Relaxed crystal structures

Li4Ni3Ti3Nb2O16 (Cm), relaxed in r2SCAN+U:
{"group": "Cm", "cell": {"a": 10.238, "b": 5.908, "c": 9.657, "beta": 90}, "sites": [["Li", "2a", 0, 0, 0], ["Li", "2a", 0.0034, 0, 0.5098], ["Li", "2a", 0.3354, 0, 0.4218], ["Li", "2a", 0.6706, 0, 0.9165], ["Ni", "2a", 0.8345, 0, 0.2243], ["Ni", "4b", 0.4166, 0.2464, 0.723], ["Ti", "2a", 0.1793, 0, 0.7446], ["Ti", "4b", 0.0968, 0.2514, 0.233], ["Nb", "2a", 0.3555, 0, 0], ["Nb", "2a", 0.6708, 0, 0.5145], ["O", "2a", 0.0083, 0, 0.3212], ["O", "2a", 0.0077, 0, 0.8142], ["O", "2a", 0.1682, 0, 0.1158], ["O", "2a", 0.3236, 0, 0.6207], ["O", "2a", 0.4855, 0, 0.8638], ["O", "2a", 0.5218, 0, 0.3481], ["O", "2a", 0.6592, 0, 0.1196], ["O", "2a", 0.8346, 0, 0.5978], ["O", "4b", 0.09, 0.2523, 0.6038], ["O", "4b", 0.2377, 0.2717, 0.3533], ["O", "4b", 0.255, 0.2179, 0.8638], ["O", "4b", 0.4227, 0.2484, 0.1078]]}

Li4Ni3Ti3Nb2O16 (Cm), relaxed in r2SCAN+U:
{"group": "Cm", "cell": {"a": 10.372, "b": 5.928, "c": 11.968, "beta": 125.05}, "sites": [["Li", "2a", 0.375, 0, 0.0625], ["Li", "2a", 0.3686, 0, 0.5634], ["Li", "2a", 0.6258, 0, 0.45], ["Li", "2a", 0.6271, 0, 0.9476], ["Nb", "2a", 0.0172, 0, 0.0106], ["Nb", "2a", -0.0004, 0, 0.2639], ["Ti", "2a", -0.0224, 0, 0.5036], ["Ni", "2a", -0.0039, 0, 0.7545], ["Ni", "4b", 0.2494, 0.2525, 0.258], ["Ti", "4b", 0.2414, 0.2488, 0.7517], ["O", "2a", 0.2287, 0, 0.3612], ["O", "2a", 0.2386, 0, 0.859], ["O", "2a", 0.7554, 0, 0.6525], ["O", "2a", 0.768, 0, 0.1484], ["O", "2a", 0.2365, 0, 0.1273], ["O", "2a", 0.2377, 0, 0.6422], ["O", "2a", 0.7557, 0, 0.8692], ["O", "2a", 0.7654, 0, 0.3865], ["O", "4b", -0.0001, 0.2209, 0.1297], ["O", "4b", 0.0136, 0.2312, 0.633], ["O", "4b", 0.9795, 0.2331, 0.8781], ["O", "4b", 0.9973, 0.221, 0.3846]]}

Li4Ni3Ti3Nb2O16 (P1), relaxed in r2SCAN+U:
{"group": "P1", "cell": {"a": 5.972, "b": 5.933, "c": 11.992, "alpha": 89.85, "beta": 119.96, "gamma": 60.29}, "sites": [["Li", "1a", 0.75, 0.625, 0.0625], ["Li", "1a", 0.7381, 0.6229, 0.5629], ["Li", "1a", 0.2554, 0.3805, 0.4488], ["Li", "1a", 0.2606, 0.3565, 0.9476], ["Nb", "1a", 0.0352, 0.9577, 0.0092], ["Nb", "1a", 1.0014, 0.025, 0.2627], ["Ti", "1a", 0.9593, -0.0022, 0.503], ["Ti", "1a", 0.468, 0.021, 0.7397], ["Ti", "1a", 0.5038, 0.506, 0.7626], ["Ni", "1a", 0.9946, -0.0013, 0.7534], ["Ni", "1a", 0.5046, -0.0051, 0.2561], ["Ni", "1a", 0.4986, 0.4929, 0.2599], ["O", "1a", 0.4577, 0.7654, 0.3606], ["O", "1a", 0.4806, 0.7555, 0.8595], ["O", "1a", 0.5128, 0.2401, 0.6509], ["O", "1a", 0.5398, 0.2268, 0.1489], ["O", "1a", 0.4745, 0.7571, 0.1272], ["O", "1a", 0.4774, 0.7563, 0.6422], ["O", "1a", 0.5164, 0.2343, 0.8685], ["O", "1a", 0.533, 0.2258, 0.3857], ["O", "1a", 1.0013, 0.2184, 0.1274], ["O", "1a", 1.0007, 0.7762, 0.1297], ["O", "1a", 0.0262, 0.2114, 0.6308], ["O", "1a", 0.0316, 0.7457, 0.634], ["O", "1a", 0.9629, 0.2436, 0.8786], ["O", "1a", 0.9646, 0.7759, 0.8762], ["O", "1a", 0.9974, 0.2267, 0.386], ["O", "1a", 0.9969, 0.7844, 0.3825]]}
